Relaxed structures from a DFT study of the intrinsic stacking fault on (111) in a random zinc-blende ZnSe0.5Te0.5 alloy

They can include metastable forms and reference structures, such as a clean host or a free molecule. Learned potentials proposed many of the starting structures, and made any amorphous part.

The alloy (36 Se, 36 Te and 72 Zn atoms), relaxed in r2SCAN:
144
Lattice="12.4998 -7.2168 0 0 14.4335 0 0 -2.4056 20.4406" pbc="T T T"
Zn 8.32 5.011 0.334
Zn 6.38 8.523 0.35
Zn 10.416 -5.996 0.415
Zn 4.32 -2.49 0.363
Zn 8.37 -2.416 0.409
Zn 6.35 1.158 0.36
Zn 4.032 4.721 0.365
Zn 2.085 8.397 0.423
Zn 12.448 -2.552 0.503
Zn 10.277 1.135 0.542
Zn 2.008 1.201 0.517
Zn 0.018 12.159 0.48
Se 10.472 -5.964 2.912
Se 8.44 -2.419 2.912
Te 8.416 4.859 2.938
Se 12.422 -2.46 2.992
Te 4.161 -2.389 2.981
Se 10.409 1.14 3.01
Se 2.013 1.193 3.01
Te 6.26 1.19 2.974
Te 4.069 4.763 2.985
Te 2.016 8.401 3.034
Te 6.324 8.493 2.982
Se 0.013 12.096 2.953
Zn 12.362 2.516 3.732
Zn 10.552 6.141 3.748
Zn 12.486 -4.809 3.756
Zn 8.508 -4.737 3.83
Zn 6.415 -1.298 3.751
Zn 10.42 -1.234 3.827
Zn 8.439 2.377 3.8
Zn 6.239 5.999 3.799
Zn 1.993 -1.14 3.867
Zn 4.048 2.314 3.915
Zn 1.902 5.92 3.908
Zn 4.149 9.624 3.947
Se 8.381 -4.747 6.321
Se 10.427 -1.278 6.331
Se 2.096 -1.184 6.366
Te 6.262 -1.247 6.352
Te 0.005 2.435 6.397
Se 4.098 2.415 6.401
Te 8.33 2.385 6.422
Se 2.033 5.976 6.378
Te 6.197 6.02 6.399
Te 10.488 6.049 6.376
Te 0.019 9.628 6.361
Se 4.154 9.634 6.402
Zn 6.269 -3.746 7.135
Zn 12.465 -0.119 7.132
Zn 4.092 0.06 7.139
Zn 4.009 7.28 7.113
Zn 8.352 7.363 7.134
Zn 8.453 -0.1 7.217
Zn 2.181 10.905 7.209
Zn 10.341 -3.575 7.311
Zn 0.131 -0.013 7.334
Zn 6.129 3.522 7.303
Zn 2.139 3.667 7.289
Zn 10.425 3.613 7.378
Te 4.129 7.192 9.733
Te 8.405 7.207 9.75
Se 2.048 10.887 9.691
Te 6.282 -3.628 9.76
Se 10.442 -3.635 9.813
Se 0.014 0.02 9.803
Te 8.356 0.003 9.842
Te 12.48 -0.009 9.761
Te 4.111 0.051 9.772
Se 2.056 3.591 9.774
Se 6.219 3.578 9.784
Se 10.446 3.633 9.829
Zn 8.319 4.706 10.54
Zn 0.016 12.069 10.522
Zn 4.072 -2.451 10.58
Zn 1.968 1.268 10.641
Zn 0.004 4.718 10.628
Zn 4.136 4.697 10.576
Zn 2.077 8.572 10.569
Zn 10.52 -5.981 10.667
Zn 6.234 1.293 10.729
Zn 10.427 1.321 10.717
Zn 6.265 8.371 10.668
Zn 8.442 -2.466 10.754
Se 12.421 -2.473 13.11
Se 2.014 1.251 13.121
Se 10.459 -5.967 13.172
Te 4.201 -2.359 13.21
Se 8.386 -2.378 13.231
Se 10.364 1.143 13.192
Se 6.269 1.203 13.22
Te 4.134 4.749 13.207
Te 8.353 4.778 13.183
Te 2.05 8.427 13.2
Te 0.009 12.056 13.154
Te 6.332 8.449 13.288
Zn 12.376 -0.12 13.899
Zn 4.107 0.173 13.924
Zn 12.495 -7.098 14.003
Zn 10.4 -3.621 13.961
Zn 8.316 -0.017 14.031
Zn 10.45 3.461 14.03
Zn 1.917 3.558 13.967
Zn 6.265 3.507 14.131
Zn 8.504 7.246 14.146
Zn 6.384 -3.504 14.158
Zn 4.188 7.212 14.164
Zn 2.088 10.859 14.197
Se 8.28 -0.03 16.543
Te 12.495 -0.023 16.523
Se 6.264 -3.607 16.642
Te 10.31 -3.65 16.602
Te 4.165 0.03 16.556
Te 2.104 3.597 16.596
Se 6.307 3.663 16.597
Se 8.31 7.23 16.646
Se 4.256 7.269 16.631
Te 12.468 -7.253 16.655
Te 10.412 3.585 16.656
Se 2.117 10.802 16.653
Zn 6.337 1.295 17.329
Zn 4.276 4.887 17.343
Zn 4.185 -2.482 17.356
Zn 10.297 1.086 17.425
Zn 2.181 8.429 17.352
Zn 6.299 8.462 17.439
Zn 12.455 -2.443 17.484
Zn 8.214 -2.335 17.512
Zn 8.28 4.898 17.472
Zn 10.303 -6.094 17.601
Zn 2.063 1.186 17.638
Zn 0.11 11.931 17.595
Se 6.362 -5.986 19.944
Te 6.261 1.228 19.939
Se 8.331 -2.464 20.011
Te 4.154 -2.409 19.981
Te 10.404 1.193 20.044
Te 4.235 4.813 19.964
Se 8.38 4.926 19.961
Te 2.1 8.443 19.972
Se 10.387 -6.055 20.074
Te 12.431 -2.488 20.086
Se 1.988 1.13 20.101
Se 12.484 4.861 20.082

The alloy (36 Se, 36 Te and 72 Zn atoms), relaxed in r2SCAN:
144
Lattice="12.4998 -7.2168 0 0 14.4335 0 2.0833 1.2028 20.4401" pbc="T T T"
Zn 6.343 1.166 0.348
Zn 8.318 5.018 0.346
Zn 8.372 -2.417 0.421
Zn 4.027 4.731 0.352
Zn 2.087 8.407 0.396
Zn 10.423 8.438 0.419
Zn 6.385 8.532 0.362
Zn 4.332 11.941 0.393
Zn 12.445 -2.556 0.495
Zn 10.274 1.14 0.523
Zn 2.012 1.199 0.516
Zn 12.528 4.943 0.487
Se 8.437 -2.422 2.919
Te 8.416 4.858 2.947
Se 10.472 8.466 2.915
Se 12.419 -2.463 2.985
Se 10.408 1.138 2.997
Se 2.013 1.192 3.01
Te 6.256 1.191 2.965
Te 4.067 4.766 2.975
Se 12.515 4.876 2.959
Te 2.018 8.401 3.015
Te 6.324 8.494 2.992
Te 4.162 12.044 3.002
Zn 12.364 2.509 3.728
Zn 12.485 -4.811 3.753
Zn 6.419 -1.292 3.757
Zn 10.418 -1.233 3.82
Zn 8.439 2.37 3.794
Zn 6.238 5.997 3.801
Zn 10.556 6.139 3.755
Zn 8.51 9.695 3.838
Zn 4.047 2.319 3.909
Zn 1.899 5.922 3.897
Zn 1.99 13.295 3.873
Zn 4.144 9.621 3.953
Se 10.422 -1.279 6.325
Se 8.383 9.688 6.328
Te 12.498 -4.784 6.394
Te 6.265 -1.237 6.358
Se 4.097 2.426 6.396
Te 8.331 2.379 6.417
Te 12.525 2.405 6.357
Se 2.03 5.977 6.369
Te 6.202 6.02 6.4
Te 10.495 6.051 6.383
Se 4.154 9.641 6.406
Se 2.092 13.255 6.371
Zn 12.459 -0.126 7.125
Zn 4.087 0.07 7.126
Zn 4.01 7.282 7.098
Zn 8.357 7.362 7.141
Zn 6.272 10.695 7.136
Zn 8.457 -0.099 7.232
Zn 2.179 10.91 7.217
Zn 10.342 -3.57 7.314
Zn 6.135 3.52 7.304
Zn 2.128 3.667 7.281
Zn 10.427 3.606 7.364
Zn 12.632 7.21 7.354
Te 4.127 7.191 9.71
Se 2.042 10.894 9.699
Se 10.444 -3.628 9.82
Te 12.456 -0.026 9.755
Te 4.102 0.06 9.756
Se 2.028 3.579 9.768
Se 6.224 3.565 9.784
Se 10.443 3.62 9.816
Te 8.417 7.205 9.758
Se 12.517 7.245 9.826
Te 6.294 10.818 9.762
Te 8.359 -0.002 9.862
Zn 4.115 4.681 10.516
Zn 8.331 4.698 10.541
Zn 12.49 4.854 10.523
Zn 2.054 8.557 10.521
Zn 6.265 8.375 10.642
Zn 4.081 11.999 10.562
Zn 12.496 -2.501 10.666
Zn 1.979 1.266 10.679
Zn 6.223 1.27 10.731
Zn 10.426 1.326 10.742
Zn 10.522 8.472 10.687
Zn 8.461 -2.468 10.787
Te 4.097 4.718 13.129
Te 2.012 8.387 13.139
Se 12.417 -2.474 13.166
Se 2.051 1.249 13.171
Se 6.258 1.154 13.222
Se 10.363 1.157 13.227
Te 8.361 4.768 13.185
Te 12.462 4.843 13.152
Se 10.477 8.513 13.193
Te 4.223 12.099 13.191
Se 8.426 -2.377 13.273
Te 6.326 8.452 13.257
Zn 12.356 -0.121 13.959
Zn 6.223 3.485 14.004
Zn 1.917 3.562 14.017
Zn 4.164 7.173 14.031
Zn 12.509 7.346 13.993
Zn 2.094 10.836 14.024
Zn 10.421 -3.603 14.106
Zn 8.326 -0.007 14.063
Zn 4.12 0.153 14.059
Zn 10.434 3.454 14.134
Zn 8.522 7.264 14.088
Zn 6.399 10.937 14.13
Se 10.355 -3.597 16.619
Te 12.378 -0.061 16.602
Se 4.182 0.013 16.559
Se 8.321 -0.023 16.579
Te 6.27 3.588 16.611
Se 10.383 3.552 16.612
Te 4.226 7.203 16.646
Te 12.489 7.231 16.63
Se 8.432 7.288 16.569
Te 2.108 10.83 16.616
Se 6.358 10.907 16.605
Te 2.02 3.557 16.664
Zn 8.435 4.914 17.318
Zn 6.403 8.522 17.331
Zn 4.3 12.096 17.341
Zn 8.376 -2.353 17.448
Zn 6.257 1.078 17.365
Zn 12.388 4.731 17.431
Zn 10.272 1.232 17.514
Zn 2.04 8.367 17.469
Zn 10.369 8.525 17.495
Zn 12.352 -2.501 17.595
Zn 2.194 1.103 17.598
Zn 4.145 4.767 17.621
Te 8.344 4.851 19.933
Se 8.45 -2.371 19.951
Se 10.404 1.137 20.011
Te 6.237 1.182 19.986
Te 6.332 8.436 19.954
Se 10.466 8.543 19.975
Te 4.202 12.072 19.966
Se 12.463 -2.45 20.07
Te 14.512 1.118 20.077
Se 2.073 1.248 20.083
Se 4.069 4.733 20.092
Te 12.488 4.821 20.051

The alloy (36 Se, 36 Te and 72 Zn atoms), relaxed in r2SCAN:
144
Lattice="12.4998 -7.2168 0 0 14.4335 0 -2.0833 1.2028 20.4397" pbc="T T T"
Zn 8.317 5.012 0.33
Zn 6.38 8.525 0.341
Zn 10.419 -5.993 0.411
Zn 4.323 -2.491 0.384
Zn 8.373 -2.421 0.416
Zn 6.344 1.16 0.355
Zn 4.024 4.725 0.366
Zn 2.077 8.408 0.413
Zn 12.445 -2.553 0.507
Zn 10.277 1.137 0.526
Zn 2.01 1.202 0.523
Zn 0.02 12.164 0.49
Se 10.473 -5.964 2.91
Se 8.441 -2.421 2.915
Te 8.417 4.859 2.936
Te 4.162 -2.392 2.996
Se 10.41 1.14 2.999
Se 2.014 1.191 3.015
Te 6.26 1.191 2.971
Se -0.079 4.755 2.993
Te 4.069 4.762 2.985
Te 2.015 8.399 3.027
Te 6.324 8.492 2.976
Se 0.013 12.096 2.96
Zn -0.137 9.731 3.732
Zn 8.507 -4.74 3.83
Zn 6.418 -1.295 3.752
Zn 10.419 -1.231 3.824
Zn -0.013 2.406 3.758
Zn 8.442 2.376 3.796
Zn 6.24 6 3.798
Zn 10.552 6.143 3.751
Zn 1.992 -1.142 3.873
Zn 4.048 2.314 3.914
Zn 1.902 5.918 3.906
Zn 4.146 9.618 3.949
Se 8.375 -4.743 6.319
Se 10.423 -1.271 6.328
Se 2.093 -1.185 6.371
Te 6.258 -1.237 6.352
Te 0.003 2.436 6.4
Se 4.092 2.417 6.399
Te 8.332 2.39 6.419
Se 2.032 5.969 6.377
Te 6.196 6.026 6.398
Te 10.49 6.058 6.38
Te 0.021 9.63 6.36
Se 4.149 9.634 6.403
Zn 4.084 0.063 7.138
Zn -0.032 7.098 7.121
Zn 4.003 7.279 7.112
Zn 8.352 7.368 7.139
Zn 6.262 10.695 7.128
Zn 8.449 -0.094 7.222
Zn 2.18 10.906 7.222
Zn 10.338 -3.569 7.3
Zn 0.135 -0.008 7.344
Zn 6.125 3.523 7.289
Zn 2.136 3.662 7.304
Zn 10.429 3.619 7.376
Te -0.011 7.205 9.747
Te 4.12 7.189 9.731
Se 2.053 10.892 9.708
Te 6.274 -3.619 9.752
Se 10.445 -3.633 9.799
Se 0.031 0.025 9.815
Te 8.347 0.001 9.847
Te 4.097 0.052 9.772
Se 2.053 3.576 9.796
Se 6.208 3.571 9.766
Se 10.455 3.638 9.827
Te 8.409 7.208 9.755
Zn 8.308 4.691 10.515
Zn 0.022 12.081 10.54
Zn 0.001 4.722 10.622
Zn 4.135 4.695 10.577
Zn 6.255 8.378 10.644
Zn 2.074 8.574 10.58
Zn 4.076 11.997 10.598
Zn 10.537 -5.976 10.657
Zn 8.445 -2.481 10.744
Zn 1.978 1.258 10.712
Zn 6.211 1.289 10.72
Zn 10.436 1.317 10.688
Te 8.323 4.744 13.149
Se -0.086 4.756 13.104
Se 10.499 -5.952 13.157
Se 8.392 -2.408 13.219
Te 4.217 -2.336 13.235
Se 10.376 1.116 13.156
Se 2.043 1.236 13.207
Se 6.236 1.19 13.212
Te 4.134 4.749 13.207
Te 2.042 8.432 13.213
Te 0.016 12.068 13.176
Te 6.322 8.459 13.257
Zn 8.3 -0.025 13.931
Zn -0.123 7.093 13.936
Zn 10.414 -3.615 13.986
Zn 10.439 3.436 13.959
Zn 1.902 3.582 13.958
Zn 8.526 7.242 14.003
Zn -0.004 0.123 14.079
Zn 4.141 0.154 14.088
Zn 6.242 3.472 14.147
Zn 4.192 7.216 14.15
Zn 6.384 -3.509 14.172
Zn 2.117 10.868 14.2
Te 10.38 -3.664 16.643
Se 0.028 -0.006 16.571
Se 4.153 0.013 16.596
Te 8.221 -0.034 16.582
Te 2.067 3.601 16.577
Se 6.205 3.564 16.621
Te 10.448 3.583 16.566
Te 0.035 7.179 16.576
Te 8.358 7.211 16.639
Se 4.225 7.283 16.614
Se 6.21 -3.573 16.662
Se 2.175 10.889 16.654
Zn 4.236 4.901 17.323
Zn 2.186 8.498 17.348
Zn 4.206 -2.336 17.443
Zn 2.081 1.1 17.369
Zn 8.239 4.709 17.42
Zn 0.112 12.078 17.351
Zn 10.385 1.142 17.47
Zn 6.113 1.247 17.521
Zn 6.211 8.517 17.466
Zn 8.221 -2.477 17.586
Zn -0.029 4.776 17.638
Zn 10.547 8.32 17.603
Se 4.277 -2.369 19.948
Te 4.168 4.841 19.937
Se 6.241 1.135 20.014
Te 2.065 1.189 19.988
Te 8.324 4.812 20.042
Te 2.144 8.426 19.966
Se 6.3 8.537 19.956
Te 0.021 12.069 19.973
Se 10.408 -5.963 20.086
Se 8.306 -2.445 20.064
Te 10.347 1.115 20.076
Se -0.101 4.737 20.101

The alloy (36 Se, 36 Te and 72 Zn atoms), relaxed in r2SCAN:
144
Lattice="12.4998 -7.2168 0 0 14.4335 0 2.0833 1.2028 20.4389" pbc="T T T"
Zn 8.299 4.994 0.313
Zn 8.366 -2.432 0.422
Zn 6.354 1.139 0.403
Zn 4.018 4.704 0.372
Zn 2.09 8.417 0.422
Zn 10.409 8.448 0.435
Zn 6.344 8.502 0.372
Zn 4.307 11.926 0.385
Zn 12.48 -2.532 0.483
Zn 2.019 1.205 0.478
Zn 10.311 1.166 0.5
Zn 12.535 4.966 0.52
Se 8.435 -2.43 2.923
Te 8.41 4.847 2.924
Se 10.465 8.471 2.927
Se 12.433 -2.452 2.971
Se 10.421 1.149 2.978
Se 2.015 1.195 2.983
Te 6.262 1.179 3.006
Te 4.065 4.757 2.988
Se 12.518 4.888 2.98
Te 2.019 8.406 3.033
Te 6.312 8.481 3
Te 4.154 12.039 2.997
Zn 12.491 -4.804 3.735
Zn 12.365 2.518 3.736
Zn 6.413 -1.312 3.769
Zn 10.424 -1.228 3.8
Zn 8.453 2.37 3.796
Zn 6.24 5.985 3.807
Zn 10.54 6.138 3.751
Zn 8.497 9.689 3.846
Zn 4.041 2.31 3.914
Zn 1.904 5.924 3.908
Zn 1.996 13.307 3.877
Zn 4.145 9.622 3.967
Se 10.427 -1.272 6.307
Se 8.371 9.683 6.337
Te 12.503 -4.778 6.377
Te 6.26 -1.253 6.37
Se 4.092 2.411 6.4
Te 8.339 2.38 6.418
Te 12.518 2.414 6.365
Se 2.03 5.973 6.379
Te 6.196 6.012 6.406
Te 10.481 6.053 6.383
Se 4.15 9.635 6.418
Se 2.093 13.257 6.374
Zn 12.461 -0.12 7.123
Zn 4.09 0.06 7.147
Zn 4.007 7.277 7.113
Zn 8.458 -0.104 7.218
Zn 8.346 7.359 7.156
Zn 6.264 10.685 7.165
Zn 2.177 10.911 7.216
Zn 10.342 -3.566 7.288
Zn 6.131 3.507 7.292
Zn 2.132 3.661 7.288
Zn 12.627 7.215 7.331
Zn 10.424 3.615 7.385
Te 4.121 7.186 9.729
Se 2.042 10.899 9.697
Se 10.458 -3.615 9.788
Te 4.112 0.049 9.78
Te 8.373 -0.009 9.846
Te 12.472 -0.01 9.752
Se 6.22 3.545 9.77
Se 2.048 3.573 9.776
Se 10.442 3.643 9.837
Te 8.403 7.204 9.774
Se 12.514 7.261 9.801
Te 6.279 10.801 9.792
Zn 4.138 4.677 10.527
Zn 8.297 4.689 10.539
Zn 12.507 4.883 10.512
Zn 2.062 8.573 10.545
Zn 12.518 -2.489 10.631
Zn 10.518 8.489 10.648
Zn 4.065 11.991 10.593
Zn 8.464 -2.481 10.748
Zn 1.978 1.253 10.676
Zn 6.247 1.256 10.731
Zn 10.433 1.333 10.717
Zn 6.252 8.356 10.681
Se 12.44 -2.462 13.113
Te 4.129 4.713 13.139
Te 12.495 4.878 13.131
Se 10.462 8.543 13.139
Se 8.421 -2.407 13.218
Se 2.037 1.241 13.162
Se 6.289 1.155 13.217
Se 10.371 1.157 13.186
Te 8.32 4.745 13.176
Te 2.019 8.424 13.163
Te 4.184 12.086 13.221
Te 6.3 8.427 13.295
Zn 10.461 -1.212 13.94
Zn 1.943 5.907 13.949
Zn 10.388 6.208 13.927
Zn 12.518 -4.785 13.984
Zn 6.409 -1.19 14.034
Zn 4.163 2.234 13.972
Zn 12.334 2.391 13.999
Zn 8.347 2.268 14.094
Zn 8.475 9.707 14.098
Zn 2.072 13.391 14.106
Zn 6.204 5.949 14.162
Zn 4.131 9.635 14.163
Se 6.296 -1.266 16.535
Te 12.503 -4.822 16.633
Te 10.394 -1.197 16.605
Te 4.207 2.328 16.604
Se 8.331 2.348 16.576
Te 12.473 2.458 16.61
Te 2.116 6.014 16.591
Se 6.218 6 16.624
Te 10.364 6.087 16.557
Se 4.209 9.659 16.612
Se 8.295 9.651 16.592
Se 2.143 13.274 16.588
Zn 8.231 4.725 17.311
Zn 6.258 8.412 17.309
Zn 4.198 12.055 17.299
Zn 6.368 1.066 17.36
Zn 12.597 4.944 17.4
Zn 2.181 8.499 17.412
Zn 8.255 -2.465 17.474
Zn 4.243 4.8 17.539
Zn 10.283 8.526 17.532
Zn 12.517 -2.384 17.631
Zn 2.1 1.103 17.602
Zn 10.333 1.259 17.57
Te 8.315 4.795 19.935
Te 6.295 8.399 19.944
Te 4.172 12.069 19.942
Se 8.424 -2.402 19.973
Te 6.263 1.174 19.987
Se 4.08 4.734 20.035
Te 12.523 4.865 20.03
Te 2.042 8.357 20.036
Se 10.446 8.54 20.003
Se 12.492 -2.431 20.098
Se 10.427 1.136 20.055
Se 2.05 1.262 20.089

The alloy (36 Se, 36 Te and 72 Zn atoms), relaxed in r2SCAN:
144
Lattice="12.4998 -7.2168 0 0 14.4335 0 -2.0833 1.2028 20.4389" pbc="T T T"
Zn 8.324 4.994 0.327
Zn 6.39 8.509 0.335
Zn 10.392 -5.977 0.436
Zn 4.33 -2.497 0.4
Zn 8.389 -2.444 0.424
Zn 6.382 1.129 0.354
Zn 4.021 4.709 0.381
Zn 2.072 8.418 0.423
Zn 12.436 -2.542 0.477
Zn 10.298 1.142 0.543
Zn 1.989 1.213 0.512
Zn 0.002 12.185 0.479
Se 10.458 -5.956 2.927
Se 8.443 -2.432 2.923
Te 8.42 4.853 2.933
Te 4.164 -2.394 3.009
Se 10.416 1.147 3.006
Se 2.006 1.194 3.005
Te 6.272 1.175 2.974
Se -0.079 4.762 2.969
Te 4.065 4.754 2.996
Te 2.009 8.402 3.035
Te 6.327 8.485 2.975
Se 0.005 12.108 2.954
Zn -0.018 2.416 3.746
Zn -0.137 9.744 3.737
Zn 6.424 -1.306 3.768
Zn 10.423 -1.232 3.814
Zn 8.444 2.373 3.8
Zn 6.243 5.993 3.796
Zn 10.545 6.147 3.758
Zn 8.497 -4.742 3.854
Zn 1.989 -1.137 3.868
Zn 4.052 2.301 3.908
Zn 1.897 5.919 3.906
Zn 4.151 9.611 3.95
Se 8.373 -4.75 6.339
Se 10.433 -1.273 6.316
Se 2.094 -1.179 6.367
Te 6.266 -1.249 6.369
Te 0.003 2.442 6.385
Se 4.098 2.407 6.396
Te 8.338 2.38 6.422
Se 2.032 5.972 6.378
Te 6.2 6.013 6.398
Te 10.486 6.056 6.387
Te 0.022 9.636 6.365
Se 4.154 9.631 6.406
Zn 4.09 0.056 7.143
Zn -0.033 7.103 7.127
Zn 4.011 7.275 7.109
Zn 8.463 -0.104 7.221
Zn 8.345 7.358 7.156
Zn 6.263 10.686 7.155
Zn 2.185 10.911 7.214
Zn 10.34 -3.566 7.295
Zn 0.132 0 7.333
Zn 6.132 3.51 7.292
Zn 2.139 3.659 7.288
Zn 10.426 3.616 7.384
Te 4.124 7.184 9.726
Se 2.046 10.906 9.696
Se 10.447 -3.615 9.792
Te 4.107 0.047 9.779
Te 8.378 -0.016 9.846
Se 0.012 0.05 9.802
Se 6.218 3.543 9.771
Se 2.053 3.571 9.777
Se 10.441 3.642 9.836
Te -0.024 7.217 9.756
Te 8.395 7.201 9.774
Te 6.275 10.8 9.784
Zn 4.141 4.679 10.54
Zn 8.296 4.686 10.537
Zn 2.073 8.581 10.543
Zn 0.005 12.105 10.506
Zn 10.509 -5.946 10.642
Zn 0.016 4.729 10.609
Zn 4.072 11.991 10.599
Zn 6.25 1.246 10.714
Zn 1.977 1.253 10.687
Zn 10.431 1.333 10.725
Zn 6.247 8.362 10.683
Zn 8.451 -2.485 10.761
Se 10.444 -5.892 13.134
Se -0.066 4.754 13.084
Te -0.004 12.103 13.124
Te 4.203 -2.353 13.232
Se 8.4 -2.415 13.236
Se 6.3 1.135 13.199
Se 2.041 1.237 13.172
Se 10.362 1.157 13.194
Te 4.141 4.72 13.153
Te 8.324 4.744 13.173
Te 2.045 8.44 13.16
Te 6.299 8.442 13.3
Zn 10.451 -1.227 13.92
Zn 4.194 2.22 13.949
Zn 1.927 5.916 13.913
Zn 10.386 6.211 13.928
Zn -0.001 2.432 13.954
Zn -0.157 9.608 13.968
Zn 8.467 -4.73 14.133
Zn 6.404 -1.185 14.09
Zn 2.089 -1.065 14.1
Zn 8.322 2.271 14.094
Zn 6.229 5.974 14.165
Zn 4.15 9.647 14.214
Te 2.076 6.016 16.546
Se 8.294 -4.789 16.642
Se 2.167 -1.219 16.582
Se 6.289 -1.246 16.615
Te 10.364 -1.224 16.575
Te 4.252 2.308 16.571
Te -0.043 2.39 16.594
Se 8.274 2.364 16.582
Se 6.274 6.052 16.629
Te 10.353 6.093 16.561
Te -0.022 9.676 16.571
Se 4.237 9.676 16.676
Zn 4.266 4.827 17.345
Zn 4.224 -2.374 17.44
Zn 2.085 1.092 17.417
Zn 10.302 1.261 17.429
Zn 8.248 4.723 17.367
Zn 6.272 8.437 17.439
Zn 2.183 8.499 17.382
Zn 0.078 12.162 17.37
Zn 8.24 -2.475 17.523
Zn 6.373 1.068 17.522
Zn 10.276 -5.925 17.599
Zn -0.016 4.816 17.61
Se 6.311 8.515 19.94
Se 8.308 -2.45 20.026
Se 4.281 -2.38 19.951
Se 6.296 1.101 20.022
Te 10.348 1.135 20.048
Te 2.067 1.193 20.028
Te 4.168 4.815 19.961
Te 8.331 4.806 20.007
Te 2.14 8.417 19.998
Te 0.016 12.086 19.994
Se 10.357 -5.928 20.087
Se -0.105 4.744 20.081

The alloy (36 Se, 36 Te and 72 Zn atoms), relaxed in r2SCAN:
144
Lattice="12.4998 -7.2168 0 0 14.4335 0 0 -2.4056 20.4399" pbc="T T T"
Zn 6.376 8.494 0.346
Zn 10.403 -5.983 0.402
Zn 4.331 -2.478 0.364
Zn 8.367 -2.427 0.435
Zn 6.36 1.125 0.38
Zn 4.027 4.685 0.356
Zn 8.307 4.989 0.36
Zn 2.085 8.403 0.443
Zn 12.453 -2.543 0.49
Zn 10.281 1.144 0.512
Zn 2.015 1.213 0.519
Zn 0.024 12.2 0.484
Se 10.462 -5.96 2.905
Se 8.437 -2.428 2.931
Se 12.426 -2.458 2.977
Te 4.165 -2.383 2.984
Se 10.413 1.143 2.987
Se 2.015 1.192 3.007
Te 6.264 1.172 2.99
Te 4.065 4.747 2.98
Te 8.409 4.851 2.957
Te 2.014 8.399 3.048
Te 6.322 8.482 2.982
Se 0.011 12.111 2.957
Zn 12.483 -4.808 3.738
Zn 12.358 2.524 3.728
Zn 8.501 -4.746 3.843
Zn 6.417 -1.309 3.778
Zn 10.423 -1.23 3.812
Zn 8.445 2.365 3.801
Zn 6.229 5.992 3.806
Zn 10.546 6.148 3.751
Zn 1.995 -1.137 3.871
Zn 4.05 2.305 3.919
Zn 1.904 5.913 3.91
Zn 4.152 9.627 3.945
Se 8.371 -4.747 6.333
Se 10.43 -1.273 6.316
Se 2.094 -1.175 6.368
Te 6.264 -1.249 6.376
Te 0.004 2.442 6.379
Se 4.097 2.412 6.404
Te 8.338 2.379 6.422
Se 2.032 5.973 6.381
Te 6.193 6.017 6.405
Te 10.484 6.059 6.381
Te 0.017 9.636 6.359
Se 4.151 9.639 6.402
Zn 12.464 -0.114 7.124
Zn 4.091 0.059 7.148
Zn 4.006 7.284 7.111
Zn 8.345 7.362 7.15
Zn 6.26 -3.748 7.16
Zn 8.462 -0.102 7.227
Zn 2.179 10.915 7.209
Zn 10.341 -3.569 7.291
Zn 0.129 0.001 7.33
Zn 6.134 3.512 7.295
Zn 2.136 3.662 7.291
Zn 10.424 3.62 7.381
Te 4.118 7.188 9.728
Se 2.039 10.907 9.691
Te 6.266 -3.635 9.788
Se 10.453 -3.625 9.789
Se 0.008 0.048 9.799
Te 4.113 0.046 9.782
Te 12.472 -0.007 9.754
Se 6.226 3.545 9.773
Se 2.055 3.571 9.779
Se 10.441 3.644 9.834
Te 8.397 7.205 9.768
Te 8.378 -0.015 9.853
Zn 4.147 4.679 10.533
Zn 8.301 4.695 10.539
Zn 2.062 8.584 10.538
Zn 0.002 12.106 10.506
Zn 4.058 -2.442 10.607
Zn 0.017 4.724 10.617
Zn 10.508 -5.953 10.657
Zn 8.454 -2.494 10.741
Zn 1.976 1.248 10.672
Zn 6.252 1.253 10.728
Zn 10.435 1.338 10.725
Zn 6.247 8.357 10.682
Se 12.436 -2.47 13.093
Te 4.153 4.721 13.146
Te 12.491 4.893 13.127
Se 10.445 -5.907 13.154
Se 8.407 -2.425 13.209
Te 4.177 -2.348 13.24
Se 2.032 1.227 13.155
Se 6.297 1.153 13.212
Se 10.373 1.176 13.195
Te 8.331 4.762 13.178
Te 2.03 8.448 13.154
Te 6.303 8.433 13.298
Zn 10.444 -1.214 13.894
Zn 4.159 2.223 13.943
Zn 1.941 5.921 13.887
Zn 6.41 -1.194 14.035
Zn 0.008 2.415 13.959
Zn 12.347 2.416 13.996
Zn 10.394 6.199 13.98
Zn 8.468 -4.734 14.13
Zn 2.059 -1.054 14.133
Zn 8.336 2.296 14.093
Zn 6.236 5.97 14.186
Zn 4.15 9.633 14.193
Se 6.296 -1.274 16.537
Te 10.35 -1.2 16.539
Te 2.116 6.036 16.513
Te 12.477 -4.858 16.6
Se 8.3 -4.8 16.64
Se 2.115 -1.201 16.624
Te 4.186 2.3 16.565
Se 8.306 2.403 16.578
Te 12.498 2.498 16.608
Te 10.38 6.063 16.627
Se 4.25 9.649 16.648
Se 6.284 6.035 16.656
Zn 4.198 -2.381 17.317
Zn 6.369 1.067 17.33
Zn 10.331 1.271 17.431
Zn 4.269 4.811 17.365
Zn 2.191 8.504 17.386
Zn 8.246 -2.48 17.5
Zn 8.254 4.748 17.466
Zn -0.001 4.83 17.461
Zn 6.282 8.422 17.453
Zn 10.282 -5.931 17.592
Zn 2.071 1.076 17.577
Zn 0.083 12.157 17.571
Te 6.267 1.182 19.947
Se 6.363 -6.005 19.959
Se 8.338 -2.496 20.009
Te 4.156 -2.398 19.956
Te 4.219 4.787 19.986
Se 8.377 4.889 19.96
Te 2.103 8.457 20.005
Se 12.481 -9.526 20.071
Se 10.384 -6.03 20.071
Te 12.441 -2.475 20.07
Se 1.979 1.117 20.06
Te 10.416 1.23 20.052
